Relaxed structures: amorphous SiO2/HfO2 with an oxide layer of 75% Ta and 25% Po

Each slab has the added oxide between SiO2 below and HfO2 above. Learned potentials melted, quenched and relaxed it. DFT then relaxed only its middle, for up to 12 steps.

A slab (Hf24O115Po2Si24Ta6), relaxed in r2SCAN:
171
Lattice="10.5 0 0 0 10.5 0 0 0 30" pbc="T T F"
O 9.397 2.346 5.299
O 0.727 4.237 5.332
O 8.346 4.826 5.306
Si 9.644 3.925 5.701
O 1.41 1.772 5.769
O 10.32 10.194 5.79
O 6.551 6.678 5.912
O 3.377 3.662 5.976
Si 10.37 1.303 6.085
Si 1.814 3.294 6.179
O 2.364 9.515 6.294
Si 7.235 5.285 6.423
O 4.699 8.564 6.518
O 6.019 4.172 6.568
Si 0.819 9.331 6.745
O 4.219 6.012 6.837
Si 5.361 7.169 6.905
Si 4.443 4.417 6.96
O 0.429 7.787 7.073
O 9.6 4.135 7.288
Si 3.451 9.07 7.422
O 9.992 1.498 7.667
O 1.483 3.366 7.777
O 7.773 5.666 7.932
O 0.869 9.965 8.245
O 2.749 7.837 8.26
Si 0.24 4.218 8.406
Si 1.226 7.245 8.422
O 5.928 7.349 8.432
O 4.053 10.207 8.425
O 4.112 3.984 8.485
O 0.948 5.666 8.518
Si 10.428 0.563 8.92
Si 7.214 6.655 9.102
O 6.482 0.615 9.368
O 9.071 10.319 9.4
Si 4.877 0.379 9.636
O 8.452 7.597 9.57
O 10.017 3.65 9.719
O 0.582 7.838 9.799
O 4.095 1.772 9.904
Si 4.018 3.393 10.015
O 0.742 1.29 10.094
Si 7.83 0.406 10.251
O 6.617 6.044 10.459
Si 9.726 7.442 10.553
O 8.419 1.817 10.797
O 5.397 3.763 10.809
O 2.772 3.916 10.922
O 4.871 9.895 10.926
Si 9.148 3.208 10.989
O 9.812 5.884 11.041
Si 6.425 4.797 11.445
O 2.429 10.165 11.404
Si 1.296 0.78 11.532
O 7.939 4.163 11.499
O 7.595 9.919 11.489
O 9.628 8.117 12.018
O 0.038 0.081 12.237
Si 3.851 10.088 12.172
O 10.124 3.483 12.321
O 1.839 1.972 12.412
O 4.28 0.996 12.897
Ta 2.094 3.804 12.854
O 6.191 5.211 12.964
Po 9.62 5.379 12.963
Si 10.128 9.279 13.058
Si 7.414 9.952 13.096
O 1.087 5.51 13.181
O 3.816 8.937 13.269
O 6.824 0.897 13.477
O 3.663 4.364 13.491
O 6.467 8.74 13.564
O 8.819 9.729 13.845
O 0.779 8.605 13.94
Si 5.377 1.315 14.049
O 5.387 2.824 14.523
O 4.608 6.606 14.636
O 1.533 3.199 14.675
Ta 5.32 4.734 14.68
Ta 5.028 8.379 14.756
O 5.034 0.279 15.274
Po 1.598 7.673 15.531
O 6.974 4.812 15.573
O 3.433 9.072 15.924
O 10.394 1.164 16.112
O 7.652 1.893 16.117
O 10.34 6.661 16.231
O 2.763 1.271 16.332
O 5.993 8.311 16.334
Si 3.84 0.098 16.429
Ta 1.175 2.461 16.375
O 4.267 4.655 16.373
O 8.553 9.305 16.353
O 9.979 3.772 16.506
O 0.927 8.96 16.786
Hf 7.94 3.646 16.94
Hf 8.757 0.656 17.147
Ta 9.58 8.253 17.475
O 1.783 3.917 17.617
O 4.663 0.062 17.841
O 6.174 3.17 18.049
Hf 0.099 5.117 17.993
Ta 4.699 4.49 18.181
O 7.999 7.537 18.283
Hf 6.05 8.66 18.294
O 8.669 4.956 18.449
O 5.908 5.849 18.44
O 8.655 2.263 18.529
O 9.849 9.882 18.485
O 1.042 1.635 18.571
O 0.216 7.002 18.746
O 7.11 10.474 18.7
Hf 5.616 1.461 19.041
O 4.303 8.09 19.002
O 3.989 2.695 19.066
O 3.423 5.19 19.429
Hf 2.037 2.959 19.654
O 0.294 4.087 19.816
Hf 7.399 6.165 20.009
Hf 0.416 0.265 20.139
Hf 8.95 3.218 20.249
O 6.737 8.358 20.199
O 1.52 9.217 20.212
O 7.338 4.203 20.445
Hf 3.874 6.928 20.49
Hf 0.322 7.691 20.696
O 5.965 0.928 20.882
O 9.46 9.309 20.901
Hf 7.595 9.963 20.88
O 9.086 1.296 20.98
O 1.857 1.509 20.98
O 9.11 6.511 21.033
O 5.626 6.29 21.111
O 1.998 6.642 21.132
O 0.379 2.686 22.738
O 3.884 2.682 22.735
O 7.385 2.684 22.736
O 3.884 7.934 22.748
O 7.385 7.936 22.749
O 0.377 7.937 22.75
O 0.385 0.158 22.936
O 3.886 0.155 22.933
O 7.387 0.156 22.936
O 0.387 5.41 22.943
O 3.887 5.408 22.939
O 7.388 5.409 22.941
Hf 2.136 1.271 23.219
Hf 5.638 1.27 23.219
Hf 9.135 1.274 23.221
Hf 2.136 6.523 23.233
Hf 5.638 6.522 23.233
Hf 9.136 6.526 23.236
Hf 0.386 3.934 24.325
Hf 3.887 3.933 24.322
Hf 7.387 3.933 24.324
Hf 0.385 9.19 24.331
Hf 3.886 9.189 24.328
Hf 7.386 9.188 24.331
O 2.135 2.64 24.69
O 5.636 2.639 24.691
O 9.134 2.641 24.696
O 2.133 7.894 24.703
O 5.635 7.893 24.704
O 9.133 7.894 24.711
O 2.137 10.336 24.75
O 2.14 5.081 24.756
O 5.636 5.08 24.754
O 9.138 5.082 24.757
O 5.635 10.336 24.751
O 9.136 10.337 24.753

A slab (Hf24O115Po2Si24Ta6), relaxed in r2SCAN:
171
Lattice="10.5 0 0 0 10.5 0 0 0 30" pbc="T T F"
O 9.19 0.723 5.337
O 6.332 1.3 5.316
O 3.861 0.31 5.479
O 1.359 10.039 5.562
O 3.289 8.157 5.743
O 3.444 5.372 5.895
Si 7.74 1.018 6.09
Si 2.856 9.693 6.125
Si 10.483 0.13 6.208
Si 4.929 1.329 6.17
O 4.402 2.863 6.25
Si 3.821 6.833 6.522
O 5.456 6.79 6.539
Si 3.469 4.04 6.845
O 7.414 4.981 6.809
O 1.947 3.514 6.895
O 8.003 7.577 6.905
O 7.447 10.14 6.872
O 9.841 3.925 7.043
O 0.426 1.409 7.078
O 7.867 2.301 7.077
O 9.927 9.384 7.081
Si 6.879 6.454 7.234
Si 0.567 2.962 7.469
Si 8.284 3.799 7.505
Si 8.409 9.022 7.51
O 5.157 0.792 7.703
O 3.045 9.826 7.755
O 3.082 6.84 8
O 3.98 4.497 8.35
O 5.314 8.679 8.523
Si 4.472 10.071 8.529
O 6.716 6.516 8.853
O 0.556 2.949 9.087
O 8.104 3.951 9.096
O 8.279 9.181 9.102
Si 3.085 6.471 9.617
Si 5.799 7.611 9.621
O 9.325 1.069 9.76
O 6.707 0.735 9.927
Si 4.267 4.04 9.872
O 4.389 2.456 10.134
O 4.272 10.454 10.091
Si 8.157 10.497 10.129
O 4.466 7.011 10.24
Si 0.039 2.018 10.323
O 5.708 4.598 10.259
O 1.917 7.334 10.288
O 3.032 4.973 10.416
Si 7.285 4.342 10.459
Si 5.26 1.137 10.599
O 1.175 0.97 10.938
O 6.668 8.116 10.867
O 7.772 5.657 11.281
O 7.341 3.065 11.443
O 10.123 3.018 11.522
O 8.341 10.133 11.71
Si 1.464 7.415 11.838
O 0.242 6.401 12.019
Si 7.182 7.037 11.958
O 0.908 8.943 12.015
O 5.551 1.28 12.181
Si 1.139 0.015 12.256
Si 6.677 2.343 12.715
O 8.379 7.56 12.842
O 5.931 6.786 12.949
O 2.564 7.005 12.988
O 2.505 0.133 13.131
O 10.328 0.595 13.121
Si 8.711 0.176 13.206
O 7.871 1.563 13.467
Po 0.32 3.209 13.536
O 5.844 3.395 13.632
Hf 9.614 6.241 13.577
O 9.145 4.28 13.836
O 1.078 5.173 14.239
O 4.508 8.721 14.25
Si 5.538 7.495 14.365
O 8.442 9.792 14.497
Ta 2.679 6.146 14.782
Ta 2.87 9.739 14.831
O 4.675 6.205 14.989
O 9.822 7.422 15.122
Ta 5.374 4.179 15.275
O 3.28 4.269 15.277
O 6.819 7.746 15.276
O 2.091 8.031 15.395
O 1.337 0.048 15.486
O 10.439 2.717 15.542
O 7.094 4.702 15.765
Ta 8.298 8.665 16.14
O 3.899 0.088 16.172
O 5.288 2.756 16.368
O 8.193 1.828 16.533
Hf 8.777 3.869 16.634
O 2.102 6.026 16.629
O 2.043 1.991 16.831
O 10.324 5.207 16.791
Hf 0.438 7.272 16.829
O 9.97 9.486 16.794
Hf 0.13 0.937 16.887
Hf 1.538 3.963 16.91
O 7.295 9.742 17.274
Po 6.466 1.151 17.369
O 8.746 7.279 17.453
Ta 3.048 0.651 17.875
O 4.991 7.081 17.903
O 10.357 2.754 18.042
O 8.236 4.441 18.367
O 1.25 0.185 18.503
O 2.061 4.013 18.737
O 3.753 9.644 18.743
O 0.438 7.695 18.763
O 3.974 1.877 18.872
O 7.258 1.996 19.017
O 5.491 4.406 18.951
Hf 9.053 6.565 19.393
Ta 5.22 6.387 19.483
Hf 0.353 3.348 19.973
Hf 7.178 3.945 20.015
O 10.205 5.144 20.044
O 7.175 6.03 20.013
O 9.423 10.497 19.99
Hf 3.814 3.631 20.108
O 3.638 5.592 20.149
Hf 0.394 9.146 20.173
O 6.028 10.474 20.349
Hf 7.776 0.803 20.593
Hf 4.248 9.623 20.648
O 8.924 2.724 20.809
O 5.248 7.937 20.755
O 9.352 7.931 20.803
O 2.086 2.824 20.914
O 2.228 8.973 20.908
O 5.64 2.962 20.969
O 0.417 1.283 22.547
O 3.913 1.284 22.549
O 7.416 1.283 22.548
O 0.417 6.534 22.551
O 3.914 6.533 22.552
O 7.413 6.535 22.552
O 0.414 3.805 22.74
O 3.915 3.805 22.744
O 7.415 3.805 22.742
O 0.415 9.055 22.742
O 3.918 9.057 22.741
O 7.414 9.055 22.745
Hf 2.164 2.687 23.032
Hf 5.664 2.688 23.032
Hf 9.165 2.687 23.032
Hf 2.166 7.938 23.035
Hf 5.664 7.936 23.038
Hf 9.165 7.937 23.036
Hf 0.416 0.022 24.128
Hf 3.916 0.022 24.13
Hf 7.416 0.02 24.131
Hf 0.415 5.271 24.13
Hf 3.914 5.271 24.133
Hf 7.415 5.271 24.131
O 2.164 1.311 24.505
O 5.666 1.305 24.5
O 9.165 1.307 24.501
O 2.165 6.561 24.508
O 5.662 6.556 24.507
O 9.165 6.558 24.505
O 2.162 4.12 24.559
O 5.666 4.116 24.561
O 9.165 4.118 24.559
O 2.166 9.371 24.558
O 5.664 9.365 24.567
O 9.166 9.367 24.563

A slab (Hf24O115Po2Si24Ta6), relaxed in r2SCAN:
171
Lattice="10.5 0 0 0 10.5 0 0 0 30" pbc="T T F"
O 3.067 4.83 5.382
O 5.625 4.54 5.502
O 4.667 7.1 5.451
O 2.52 8.545 5.578
O 5.421 1.825 5.763
O 1.335 2.779 5.792
O 0.708 10.421 5.835
Si 4.436 5.567 5.896
O 0.04 7.7 5.912
O 4.965 9.688 5.895
O 9.241 5.176 6.023
Si 4.02 8.399 6.187
O 3.071 0.876 6.284
O 7.597 3.036 6.261
Si 1.106 8.886 6.295
Si 1.522 1.25 6.398
Si 5.995 3.208 6.367
Si 2.011 4.146 6.424
Si 4.64 0.647 6.529
Si 10.241 6.297 6.69
O 1.077 5.396 6.878
Si 8.636 4.002 6.992
O 4.352 5.691 7.517
O 9.753 3.099 7.733
O 2.792 3.655 7.778
O 3.855 8.33 7.816
O 1.115 1.322 7.943
O 5.402 3.393 7.891
O 1.316 8.785 7.922
O 5.012 0.699 8.113
O 7.817 4.798 8.148
O 9.558 6.74 8.11
Si 4.153 4.334 8.376
Si 10.461 2.067 8.751
Si 2.661 8.774 8.839
Si 8.626 5.834 9.078
O 2.979 10.255 9.428
Si 4.349 0.598 9.545
O 9.398 1.131 9.59
O 0.796 2.877 9.92
O 4.114 4.838 9.887
O 7.603 6.721 9.928
O 9.476 4.928 10.1
O 4.025 2.078 10.159
O 2.46 7.864 10.175
O 5.37 10.381 10.577
Si 9.125 1.274 11.221
O 8.411 2.765 11.4
Si 4.45 5.278 11.393
Si 0.853 2.78 11.539
Si 9.099 4.26 11.534
Si 7.316 6.59 11.518
O 5.762 6.167 11.646
Si 3.879 2.447 11.732
Si 2.805 7.776 11.778
O 8.379 0.042 11.927
O 0.091 1.401 11.928
O 3.284 6.219 11.997
O 2.346 2.77 12.12
O 4.657 3.824 12.139
O 7.666 8.016 12.105
O 3.948 8.878 12.139
Si 4.923 10.158 12.131
O 0.049 4.019 12.218
O 8.125 5.354 12.222
O 4.285 1.118 12.574
O 1.632 8.066 12.845
Si 7.689 9.419 12.906
O 6.155 9.91 13.095
O 1.878 10.349 14.223
Si 1.763 8.75 14.349
O 8.261 9.138 14.369
Po 5.381 5.428 14.784
Po 2.543 1.777 14.883
O 6.511 7.143 14.861
O 3.083 8.095 15.114
O 0.899 2.923 15.202
O 3.951 3.533 15.263
O 0.472 8.367 15.257
O 6.959 4.394 15.428
Ta 7.349 8.496 15.991
O 4.45 10.319 16.22
O 6.913 10.233 16.362
O 9.044 2.744 16.451
O 4.467 5.702 16.535
O 5.701 2.19 16.623
O 9.952 5.251 16.673
Ta 3.745 8.753 16.808
O 2.684 1.751 16.868
Ta 0.268 3.628 16.907
Ta 7.321 3.252 16.998
O 8.828 7.782 16.974
O 9.517 10.364 17.021
O 5.644 8.054 17.115
Ta 0.124 8.913 17.059
O 1.97 9.525 17.115
Ta 3.979 3.578 17.215
O 2.16 4.312 17.277
Hf 5.769 0.522 17.825
O 5.802 4.241 17.935
O 7.386 1.814 18.432
O 0.412 2.198 18.416
O 0.518 7.406 18.365
O 3.498 7.42 18.388
O 8.163 4.273 18.479
Hf 9.167 6.127 18.514
Hf 5.372 6.274 18.502
O 4.05 2.193 18.661
O 4.02 10.03 18.665
O 7.276 6.764 18.804
Hf 2.196 0.886 18.906
O 0.319 4.802 18.921
O 7.337 9.813 18.872
Hf 9.011 0.569 19.034
O 3.81 4.858 18.993
O 0.402 10.036 18.959
Hf 2.057 5.928 19.159
O 5.386 7.382 20.22
O 9.217 7.447 20.183
O 2.152 2.228 20.349
Hf 7.419 3.385 20.331
Hf 7.237 8.434 20.323
Hf 3.89 8.754 20.339
O 9.136 2.113 20.371
Hf 4.203 3.306 20.433
Hf 0.312 3.36 20.365
Hf 0.381 8.581 20.392
O 2.086 7.44 20.52
O 5.8 2.195 20.562
O 5.758 4.713 20.749
O 2.225 10.048 20.684
O 2.022 4.758 20.811
O 9.115 9.921 20.772
O 9.124 4.649 20.851
O 5.617 9.763 20.869
O 0.395 3.538 22.448
O 3.893 3.537 22.449
O 7.392 3.537 22.447
O 0.394 8.789 22.446
O 3.893 8.787 22.447
O 7.394 8.788 22.444
O 0.396 0.815 22.64
O 3.895 0.815 22.641
O 7.394 0.814 22.64
O 0.395 6.065 22.641
O 3.894 6.063 22.644
O 7.395 6.064 22.64
Hf 2.143 4.951 22.933
Hf 5.644 4.95 22.932
Hf 9.145 4.951 22.931
Hf 2.144 10.202 22.931
Hf 5.644 10.201 22.93
Hf 9.145 10.202 22.929
Hf 0.395 2.287 24.03
Hf 3.895 2.286 24.032
Hf 7.394 2.286 24.031
Hf 0.395 7.538 24.031
Hf 3.896 7.537 24.031
Hf 7.395 7.537 24.028
O 2.142 3.581 24.407
O 5.644 3.582 24.406
O 9.144 3.58 24.404
O 2.142 8.832 24.404
O 5.645 8.832 24.404
O 9.143 8.831 24.401
O 2.145 1.139 24.455
O 5.644 1.141 24.455
O 9.144 1.139 24.454
O 2.144 6.39 24.456
O 5.646 6.392 24.454
O 9.145 6.39 24.456

A slab (Hf24O115Po2Si24Ta6), relaxed in r2SCAN:
171
Lattice="10.5 0 0 0 10.5 0 0 0 30" pbc="T T F"
O 4.816 9.271 5.339
O 5.303 1.534 5.465
O 2.946 6.941 5.562
O 7.318 10.379 5.55
O 1.127 8.597 5.653
O 5.71 4.229 5.766
Si 5.718 0.02 5.913
O 1.994 0.681 5.983
O 5.503 6.865 6.047
O 0.053 6.23 6.129
Si 4.252 7.87 6.055
Si 1.434 7.113 6.248
Si 5.011 2.874 6.347
O 3.381 3.003 6.313
O 7.854 5.862 6.265
O 9.991 10.393 6.256
O 0.699 2.908 6.423
O 8.59 2.023 6.54
Si 1.025 9.971 6.482
Si 8.499 0.38 6.562
Si 6.28 5.552 6.554
Si 2.096 2.129 6.739
Si 9.253 5.872 7.097
Si 9.8 2.844 7.27
O 5.594 0.103 7.536
O 3.852 8.416 7.522
O 9.397 4.352 7.636
O 5.571 2.79 7.892
O 1.685 7.072 7.868
O 1.512 9.627 8.012
O 8.112 10.235 8.005
O 6.005 5.307 8.155
O 2.183 1.842 8.343
O 9.069 6.907 8.361
Si 2.499 8.381 8.403
O 10.091 1.973 8.606
Si 6.66 10.375 8.718
Si 5.738 3.947 9.031
O 6.825 8.583 8.963
Si 8.359 8.165 9.055
Si 1.004 2.114 9.459
O 7.077 3.416 9.783
O 2.868 8.392 9.927
O 4.6 4.211 10.131
O 9.376 8.762 10.083
O 6.458 0.347 10.215
O 0.931 3.556 10.236
O 1.094 0.941 10.531
O 4.418 6.61 11.096
Si 7.483 3.822 11.314
O 9.04 4.205 11.272
Si 3.686 8.025 11.291
O 4.883 9.123 11.426
Si 4.885 5.127 11.51
Si 0.101 3.886 11.642
O 6.542 5.113 11.64
Si 6.258 9.899 11.619
Si 9.165 9.135 11.71
O 7.546 8.909 11.802
O 9.493 0.202 11.899
Si 0.447 0.944 12.03
O 7.245 2.623 12.348
O 2.608 8.066 12.446
O 0.199 2.482 12.474
O 0.564 5.197 12.453
O 10.133 8.188 12.539
O 4.219 4.548 12.811
O 1.442 0.102 12.937
O 6.236 0.324 12.9
Si 6.524 1.779 13.542
Po 9.854 6.2 13.85
Ta 1.5 8.888 13.838
O 5.107 2.356 13.994
O 9.586 4.315 14.634
O 1.106 6.918 14.575
Ta 4.6 4.053 14.743
O 7.495 1.646 14.847
O 6.786 4.146 14.823
O 2.703 3.448 14.934
O 4.909 5.971 14.932
O 2.913 9.222 14.911
O 0.011 9.464 14.892
Ta 8.239 3.425 15.658
O 10.108 2.059 15.956
Ta 1.491 2.8 16.206
O 9.61 6.738 16.209
O 1.74 0.802 16.316
O 4.991 0.53 16.358
O 8.25 10.11 16.518
Hf 10.284 10.494 16.537
O 4.761 3.8 16.632
O 6.966 6.971 16.617
Ta 5.017 6.655 16.705
Hf 1.227 6.557 16.774
Hf 3.31 9.964 16.776
Ta 6.806 0.686 16.91
O 0.855 4.451 16.905
O 3.136 6.205 16.859
O 4.611 8.418 17.011
O 1.411 8.69 17.079
O 8.21 4.744 17.163
Si 8.354 6.426 17.227
O 7.61 2.387 17.266
O 2.45 2.682 17.86
O 5.396 5.712 18.424
Hf 4.395 3.78 18.639
O 10.13 10.052 18.607
O 6.508 0.376 18.691
O 0.861 6.79 18.713
O 8.601 6.957 18.746
O 9.859 2.238 18.831
O 2.756 10.084 18.792
Hf 8.224 3.505 19.147
O 9.868 4.694 19.117
Hf 1.049 3.596 19.24
O 2.747 4.807 19.19
Hf 1.121 8.886 19.166
O 6.227 3.201 19.312
O 4.186 2.173 19.911
O 4.092 7.551 20.208
Hf 9.826 6.239 20.327
Po 5.906 6.554 20.337
Hf 9.674 0.818 20.377
Hf 6.15 1.308 20.432
Hf 2.849 0.813 20.455
O 1.307 2.172 20.53
Hf 2.551 6.318 20.516
O 8.081 2.18 20.649
O 8.003 5.131 20.769
O 1.005 10.178 20.841
O 0.96 4.951 20.936
O 4.643 5.039 20.866
O 0.999 7.617 20.868
O 8.119 10.175 20.906
O 4.629 10.411 20.963
O 2.784 0.904 22.532
O 6.28 0.901 22.534
O 9.784 0.9 22.538
O 2.786 6.154 22.54
O 6.282 6.15 22.543
O 9.781 6.15 22.543
O 2.779 3.627 22.735
O 6.28 3.626 22.734
O 9.785 3.623 22.734
O 2.78 8.879 22.738
O 6.282 8.873 22.733
O 9.781 8.874 22.73
Hf 1.031 4.739 23.027
Hf 4.53 4.741 23.028
Hf 8.033 4.74 23.025
Hf 1.03 9.99 23.019
Hf 4.533 9.988 23.02
Hf 8.031 9.989 23.02
Hf 2.781 2.151 24.12
Hf 6.279 2.153 24.118
Hf 9.782 2.154 24.121
Hf 2.781 7.404 24.124
Hf 6.282 7.402 24.125
Hf 9.782 7.406 24.122
O 1.039 0.858 24.493
O 4.533 0.858 24.492
O 8.024 0.861 24.49
O 4.527 3.298 24.548
O 8.033 3.3 24.545
O 1.038 6.111 24.496
O 4.532 6.107 24.502
O 8.033 6.11 24.498
O 4.533 8.548 24.546
O 1.027 8.551 24.547
O 8.032 8.552 24.546
O 1.03 3.298 24.553

A slab (Hf24O115Po2Si24Ta6), relaxed in r2SCAN:
171
Lattice="10.5 0 0 0 10.5 0 0 0 30" pbc="T T F"
O 3.835 1.949 5.382
O 5.42 7.312 5.38
O 7.179 9.641 5.542
O 4.566 9.791 5.464
O 4.214 4.76 5.629
O 2.009 0.063 5.815
O 2.869 7.014 5.92
O 0.617 8.298 5.872
Si 5.799 8.831 5.947
O 9.753 10.49 5.874
Si 3.579 0.453 6.025
O 0.619 5.64 6.008
Si 4.319 6.324 6.124
O 7.817 1.751 6.231
Si 3.627 3.347 6.228
Si 8.202 0.136 6.354
O 2.006 3.444 6.405
Si 0.658 9.84 6.37
O 9.778 3.491 6.516
Si 1.352 7.005 6.468
Si 0.667 4.243 6.838
Si 8.435 2.931 7.216
O 5.976 8.555 7.54
O 3.978 0.544 7.603
O 4.425 3.103 7.623
O 7.401 4.099 7.739
O 4.625 6.351 7.727
O 8.092 10.269 7.949
O 0.725 9.852 7.979
O 1.272 7.04 8.102
O 0.771 4.534 8.436
O 9.217 5.926 8.393
Si 4.677 1.736 8.462
O 8.822 2.155 8.583
Si 5.634 7.336 8.553
O 6.238 1.427 8.786
Si 7.873 5.172 8.912
Si 0.26 5.997 8.898
Si 7.788 0.97 8.997
O 6.863 6.361 9.002
Si 1.303 9.739 9.467
O 2.697 8.967 9.788
O 4.012 1.909 9.918
O 5.03 7.898 9.896
O 1.502 0.761 9.982
O 0.139 9.028 10.36
O 8.088 0.596 10.524
O 7.829 4.649 10.491
O 0.137 6.183 10.462
Si 3.676 8.104 10.745
O 3.556 4.213 11.138
O 2.98 6.693 11.122
Si 3.78 2.631 11.329
Si 1.312 1.062 11.568
O 10.298 1.615 11.711
Si 8.938 0.755 11.89
Si 0.217 9.068 11.995
O 2.467 2.043 12.069
Si 2.927 5.384 12.08
Si 0.177 6.137 12.068
O 4.23 8.759 12.125
O 5.069 2.398 12.291
O 1.352 5.11 12.44
Po 7.274 5.516 12.366
O 6.653 7.498 12.419
O 9.285 9.735 12.437
O 1.392 10.13 12.357
O 0.534 7.623 12.574
O 9.215 5.737 12.714
O 6.257 10.262 12.78
O 8.122 1.53 13.024
Si 5.628 8.758 12.977
O 3.794 5.489 13.421
Ta 6.287 1.648 13.529
O 6.948 3.518 14.244
O 5.335 8.437 14.534
O 9.768 8.121 14.84
O 10.331 0.526 14.866
O 5.782 0.9 15.089
O 1.864 4.362 15.081
Po 8.634 9.708 15.09
O 9.341 3.632 15.289
Ta 3.658 4.867 15.315
O 5.412 5.901 15.447
O 4.395 3.207 15.463
Si 7.744 3.747 15.725
O 0.345 5.997 16.216
Ta 5.718 7.616 16.233
O 7.432 8.283 16.194
Ta 0.322 4.124 16.33
Ta 0.459 0.715 16.636
O 1.325 2.415 16.592
O 7.73 5.14 16.599
O 1.444 9.354 16.596
O 7.172 2.553 16.654
Hf 5.095 1.828 16.84
Hf 10.484 7.857 16.781
O 9.445 9.695 16.94
O 3.269 5.714 16.978
O 4.423 8.675 17.085
O 3.454 0.828 17.339
O 9.516 1.626 17.399
O 9.879 4.331 18.038
O 4.506 3.177 18.243
O 6.339 6.781 18.199
Hf 2.816 9.291 18.168
O 6.145 0.806 18.31
O 9.202 7.225 18.324
O 1.3 7.477 18.444
Ta 7.921 5.612 18.526
O 1.217 0.444 18.575
Hf 7.971 1.791 18.669
O 1.857 3.926 18.811
O 7.223 3.86 18.887
Hf 2.687 5.86 18.864
Hf 2.777 2.023 19.004
O 3.624 7.718 19.333
O 8.648 0.053 19.502
O 3.524 10.419 19.676
O 9.373 2.4 20.05
Hf 5.459 3.761 20.043
Hf 0.107 3.934 19.999
O 4.211 5.387 20.027
Hf 5.419 7.237 20.049
Hf 10.456 7.276 20.046
O 9.22 5.542 20.139
Hf 5.373 0.405 20.162
Hf 10.402 0.492 20.16
O 4.127 2.211 20.465
O 6.666 5.673 20.531
O 1.285 5.789 20.514
O 0.73 9.101 20.544
O 6.206 9.062 20.52
O 6.654 2.035 20.581
O 1.327 2.129 20.575
O 0.093 0.378 22.225
O 5.344 0.372 22.223
O 0.097 3.869 22.231
O 5.342 3.885 22.23
O 0.1 7.372 22.232
O 5.345 7.375 22.23
O 2.621 0.377 22.418
O 7.867 0.374 22.429
O 2.621 3.879 22.429
O 7.87 3.878 22.424
O 2.624 7.376 22.425
O 7.876 7.373 22.419
Hf 1.506 2.126 22.711
Hf 6.758 2.127 22.711
Hf 1.508 5.627 22.717
Hf 6.754 5.627 22.714
Hf 1.508 9.127 22.709
Hf 6.757 9.122 22.711
Hf 4.091 0.376 23.806
Hf 9.344 0.373 23.81
Hf 4.092 3.878 23.815
Hf 9.342 3.874 23.813
Hf 4.093 7.377 23.815
Hf 9.341 7.372 23.812
O 0.135 2.122 24.185
O 2.944 2.125 24.237
O 5.384 2.128 24.178
O 8.195 2.127 24.238
O 0.135 5.622 24.187
O 2.944 5.63 24.246
O 5.386 5.63 24.189
O 8.194 5.627 24.241
O 0.135 9.129 24.179
O 2.945 9.13 24.236
O 5.385 9.127 24.182
O 8.195 9.119 24.238
